Relaxed structures: R-3c Ba3W2O9(01-12) on C2/m AlNbO4(110)

1 cell of Ba3W2O9(01-12) on 2 of AlNbO4(110), with [01-1-1] along [1-12]; the film is strained by +3.3% and +1.1% in the plane and −1.8% along its normal. The learned potential PET-MAD placed the film on the substrate, for up to three pairs of terminations. DFT then relaxed up to 6 Å on each side of the interface, with the rest of the substrate held and the rest of the film rigid, and the same atoms of each slab alone.

The interface (24 Al, 24 Ba, 24 Nb, 168 O and 16 W atoms), relaxed in r2SCAN+rVV10:
256
Lattice="-4.4462 6.1866 0 -8.2298 -6.1866 0 0 0 56" pbc="T T F"
O -10.573 -0.026 6.753
O -4.235 -0.026 6.753
O -8.838 2.087 7.108
O -2.5 2.087 7.108
O -8.675 -1.704 7.225
O -2.337 -1.704 7.225
Al -8.878 0.165 7.397
Al -2.54 0.165 7.397
O -7.07 0.463 7.511
O -0.732 0.463 7.511
Nb -8.951 -3.448 7.675
Nb -7.06 2.739 7.675
O -7.184 -4.009 8.124
O -5.292 2.178 8.124
Nb -11.686 -0.088 8.207
Nb -5.348 -0.088 8.207
O -5.53 -1.879 8.461
O -3.638 4.307 8.461
Al -5.476 -3.663 8.697
Al -3.585 2.523 8.697
O -9.678 0.585 8.994
O -3.34 0.585 8.994
O -9.759 -3.369 9.323
O -7.867 2.817 9.323
O -11.825 0.338 10.255
O -5.487 0.338 10.255
O -5.599 -3.661 10.601
O -3.707 2.526 10.601
Al -9.973 0.57 10.852
Al -3.635 0.57 10.852
O -9.787 -1.235 11.107
O -3.448 -1.235 11.107
Nb -9.929 -3.009 11.242
Nb -8.037 3.178 11.242
O -8.211 0.881 11.384
O -1.873 0.881 11.384
O -8.25 -3.587 11.764
O -6.358 2.6 11.764
Nb -8.409 -5.885 11.933
Nb -6.518 0.302 11.933
O -6.652 -1.481 12.061
O -4.761 4.705 12.061
Al -6.505 -3.295 12.28
Al -4.613 2.892 12.28
O -10.84 0.944 12.5
O -4.502 0.944 12.5
O -4.657 -3.073 12.834
O -2.765 3.113 12.834
O -8.463 -5.494 13.854
O -6.572 0.693 13.854
O -6.726 -3.325 14.188
O -4.834 2.862 14.188
Al -11.061 0.914 14.408
Al -4.723 0.914 14.408
O -10.914 -0.9 14.627
O -4.576 -0.9 14.627
Nb -4.711 -2.683 14.755
Nb -2.819 3.504 14.755
O -9.316 1.206 14.924
O -2.978 1.206 14.924
O -9.362 -3.247 15.334
O -7.47 2.94 15.334
Nb -7.63 0.642 15.503
Nb -1.292 0.642 15.503
O -7.765 -1.141 15.631
O -5.873 5.046 15.631
Al -7.617 -2.955 15.85
Al -5.725 3.232 15.85
O -7.506 -4.903 16.07
O -5.614 1.284 16.07
O -5.769 -2.733 16.405
O -3.877 3.453 16.405
O -7.684 1.033 17.424
O -1.346 1.033 17.424
O -7.838 -2.984 17.758
O -5.947 3.202 17.758
Al -7.727 -4.932 17.979
Al -5.835 1.254 17.979
O -12.026 -0.559 18.197
O -5.688 -0.559 18.197
Nb -5.823 -2.343 18.325
Nb -3.931 3.844 18.325
O -10.429 1.546 18.494
O -4.091 1.546 18.494
O -10.474 -2.907 18.904
O -4.136 -2.907 18.904
Nb -8.742 0.982 19.073
Nb -2.404 0.982 19.073
O -8.877 -0.801 19.201
O -2.539 -0.801 19.201
Al -8.729 -2.615 19.42
Al -6.838 3.572 19.42
O -8.618 -4.563 19.64
O -6.727 1.624 19.64
O -6.881 -2.393 19.975
O -4.989 3.794 19.975
O -8.796 1.373 20.994
O -2.458 1.373 20.994
O -8.951 -2.644 21.328
O -7.059 3.542 21.328
Al -8.84 -4.592 21.549
Al -6.948 1.595 21.549
O -6.8 -0.219 21.767
O -0.462 -0.219 21.767
Nb -6.935 -2.003 21.895
Nb -5.043 4.184 21.895
O -7.101 -4.301 22.04
O -5.205 1.886 22.046
O -5.244 -2.579 22.466
O -3.355 3.613 22.484
Nb -9.879 1.317 22.635
Nb -3.521 1.323 22.607
O -10.006 -0.463 22.744
O -3.647 -0.459 22.747
Al -9.812 -2.262 23.004
Al -3.498 -2.269 22.971
O -7.843 1.949 23.21
O -1.496 1.965 23.225
O -6.088 4.118 23.548
O -7.98 -2.038 23.566
O -3.598 1.682 24.523
O -10.003 1.664 24.554
O -10.048 -2.272 24.922
O -3.711 -2.306 24.855
Al -8.046 1.907 25.054
Al -1.675 1.943 25.116
O -7.891 0.13 25.374
O -1.572 0.128 25.395
Nb -6.12 4.512 25.495
Nb -8.075 -1.659 25.582
O -8.163 -3.94 25.661
O -6.271 2.187 25.693
O -6.311 -2.186 26.072
O -4.396 3.972 26.065
Nb -4.488 1.743 26.194
Nb -6.463 -4.44 26.295
Al -4.525 -1.967 26.483
O -4.593 -0.068 26.545
Al -10.854 -1.916 26.634
O -11.066 -0.022 26.575
O -8.959 2.26 26.675
O -2.616 2.306 26.731
O -2.676 -1.862 27.081
O -9.086 -1.68 27.198
O -4.775 2.122 28.227
O -6.983 -3.708 28.334
O -4.808 -2.069 28.335
O -3.291 4.425 28.516
Ba -7.366 1.801 28.599
Ba -3.098 -0.097 28.857
W -5.981 -2.755 29.535
W -4.248 3.307 29.576
O -6.784 -1.153 29.801
O -5.788 4.204 29.817
O -9.658 1.394 29.858
O -2.407 2.278 29.894
Ba -9.289 -1.56 30.062
O -4.37 -2.591 30.732
Ba -7.995 -5.598 30.781
O -4.711 1.771 30.792
O -6.735 -3.338 31.28
O -3.565 4.024 31.291
O -2.597 0.17 31.615
O -7.574 1.229 31.593
W -9.241 1.839 31.747
W -2.899 1.926 31.802
O -9.552 -3.571 32.334
O -10.286 0.472 32.334
Ba -5.439 -0.614 32.356
Ba -6.224 3.474 32.517
O -4.696 -3.265 33.223
O -3.913 2.115 33.298
O -7.998 -1.102 33.384
O -0.369 -0.124 33.373
Ba -7.272 -3.73 34.214
Ba -10.861 -1.683 34.226
O -3.01 -0.724 34.264
O -6.701 1.266 34.288
W -7.736 -0.111 34.866
W -1.405 -0.122 34.864
O -6.016 -1.228 35.202
O -9.338 0.67 35.153
O -1.647 1.65 35.165
O -5.324 4.071 35.186
O -8.399 -1.738 35.996
O -12.35 -0.013 35.999
Ba -4.481 1.173 36.02
Ba -8.035 3.261 35.986
O -6.433 -3.396 36.833
O -2.054 -0.513 36.801
O -7.208 0.368 36.815
O -3.188 3.767 36.847
W -6.67 -1.625 37.136
W -4.787 4.551 37.135
O -5.064 -1.022 37.732
O -5.824 3.174 37.713
Ba -9.031 -4.211 37.789
Ba -9.886 -0.072 37.781
O -7.681 -1.613 38.641
O -4.499 5.549 38.629
O -3.561 1.504 38.699
O -8.606 2.48 38.691
Ba -2.813 -1.115 39.541
O -6.781 -4.296 39.591
O -10.472 -2.306 39.615
Ba -6.402 0.932 39.553
W -5.176 -3.693 40.191
W -3.277 2.503 40.193
O -5.418 -1.922 40.492
O -9.095 0.499 40.513
O -1.557 1.387 40.529
O -4.879 3.285 40.48
Ba -8.252 -2.399 41.348
Ba -11.806 -0.311 41.313
O -3.94 0.877 41.323
O -7.891 2.601 41.326
O -5.825 -4.085 42.128
O -2.749 2.983 42.142
O -1.974 -0.782 42.16
O -6.958 0.196 42.174
W -8.558 0.979 42.462
W -2.211 0.99 42.463
O -9.594 -0.398 43.04
O -8.835 -4.594 43.059
Ba -4.572 -1.597 43.116
Ba -5.428 2.542 43.108
O -7.299 -2.078 43.983
O -3.222 1.002 43.968
O -8.27 1.977 43.956
O -4.182 5.026 43.989
Ba -6.548 -4.705 44.892
Ba -10.2 -2.723 44.919
O -2.345 -1.705 44.981
O -5.986 0.226 45.025
W -7.067 -1.161 45.524
W -5.144 5.067 45.517
O -8.655 -0.319 45.792
O -0.988 0.653 45.808
O -5.368 -2.284 45.918
O -4.632 3.1 45.888
O -7.784 -2.786 46.56
O -11.63 -0.979 46.598
Ba -7.328 2.419 46.676
Ba -3.959 0.137 46.767
O -6.598 -0.738 47.512
O -5.749 4.733 47.487
O -10.265 1.718 47.592
O -2.466 2.79 47.617
W -6.063 -2.647 47.897
W -4.116 3.603 47.89
Ba -9.264 -1.041 48.243
Ba -8.411 -5.186 48.259
O -4.42 -2.227 48.443
O -5.049 2.163 48.388
O -7.282 -2.792 49.219
O -3.627 4.705 49.233

The strained slab of R-3c Ba3W2O9(01-12) alone (24 Ba, 72 O and 16 W atoms), relaxed in r2SCAN+rVV10:
112
Lattice="-4.4462 6.1866 0 -8.2298 -6.1866 0 0 0 34.56" pbc="T T F"
O -4.585 -2.525 6.722
O -4.42 2.375 6.707
O -7.411 -3.111 7.469
O -11.229 -1.309 7.528
Ba -3.455 -0.128 7.683
Ba -7.032 1.938 7.696
W -5.792 -2.676 8.051
W -3.931 3.457 8.059
O -6.04 -0.86 8.374
O -9.699 1.605 8.446
O -5.578 4.266 8.355
O -2.304 2.327 8.47
Ba -7.899 -5.47 9.201
Ba -8.943 -1.541 9.295
O -4.651 1.836 9.345
O -4.055 -2.534 9.378
O -6.483 -3.032 10.031
O -2.62 0.213 10.142
O -3.425 3.959 10.063
O -7.633 1.192 10.157
W -9.223 2.027 10.422
W -2.914 1.984 10.432
O -10.3 0.642 10.925
O -9.499 -3.617 10.97
Ba -6.094 3.586 11.048
Ba -5.292 -0.607 11.074
O -4.546 -3.236 11.96
O -8.037 -1.099 11.986
O -0.38 -0.135 11.987
O -3.884 2.021 11.956
Ba -7.273 -3.731 12.832
Ba -10.862 -1.684 12.843
O -3.011 -0.725 12.881
O -6.702 1.265 12.906
W -7.737 -0.112 13.484
W -1.407 -0.123 13.481
O -6.017 -1.229 13.819
O -9.339 0.669 13.77
O -1.648 1.649 13.782
O -5.325 4.07 13.803
O -8.4 -1.739 14.613
O -12.351 -0.014 14.616
Ba -4.482 1.172 14.638
Ba -8.036 3.26 14.603
O -2.055 -0.514 15.418
O -7.209 0.367 15.433
O -6.434 -3.397 15.45
O -3.189 3.766 15.464
W -6.671 -1.626 15.753
W -4.788 4.55 15.752
O -5.065 -1.023 16.349
O -5.825 3.173 16.33
Ba -9.032 -4.212 16.406
Ba -9.888 -0.073 16.399
O -4.5 5.548 17.247
O -7.683 -1.614 17.259
O -3.562 1.503 17.316
O -8.607 2.479 17.308
O -6.782 -4.297 18.208
O -10.473 -2.307 18.233
Ba -2.814 -1.116 18.159
Ba -6.403 0.931 18.17
W -5.178 -3.695 18.808
W -3.279 2.502 18.811
O -5.419 -1.923 19.109
O -9.096 0.498 19.131
O -1.558 1.386 19.146
O -4.88 3.284 19.097
Ba -11.807 -0.312 19.931
O -3.941 0.876 19.94
O -7.892 2.6 19.943
Ba -8.253 -2.4 19.965
O -5.826 -4.086 20.745
O -1.975 -0.783 20.777
O -6.96 0.195 20.791
O -2.75 2.982 20.76
W -8.559 0.978 21.079
W -2.212 0.989 21.08
O -8.836 -4.595 21.677
Ba -4.573 -1.598 21.733
O -9.596 -0.399 21.657
Ba -5.429 2.541 21.726
O -7.301 -2.079 22.601
O -3.224 1.001 22.586
O -8.271 1.976 22.574
O -4.183 5.024 22.606
Ba -6.549 -4.706 23.509
Ba -10.201 -2.724 23.536
O -2.346 -1.707 23.598
O -5.988 0.225 23.642
W -7.069 -1.162 24.141
W -5.145 5.066 24.134
O -8.656 -0.32 24.409
O -0.989 0.652 24.426
O -5.369 -2.285 24.535
O -4.633 3.099 24.506
O -7.785 -2.787 25.178
O -11.631 -0.98 25.215
Ba -7.329 2.418 25.294
Ba -3.961 0.136 25.384
O -6.599 -0.739 26.13
O -5.75 4.732 26.105
O -10.266 1.717 26.209
O -2.468 2.789 26.234
W -6.064 -2.648 26.514
W -4.117 3.602 26.507
Ba -8.412 -5.187 26.876
Ba -9.265 -1.042 26.86
O -5.05 2.162 27.005
O -4.422 -2.228 27.061
O -7.283 -2.793 27.837
O -3.628 4.704 27.851
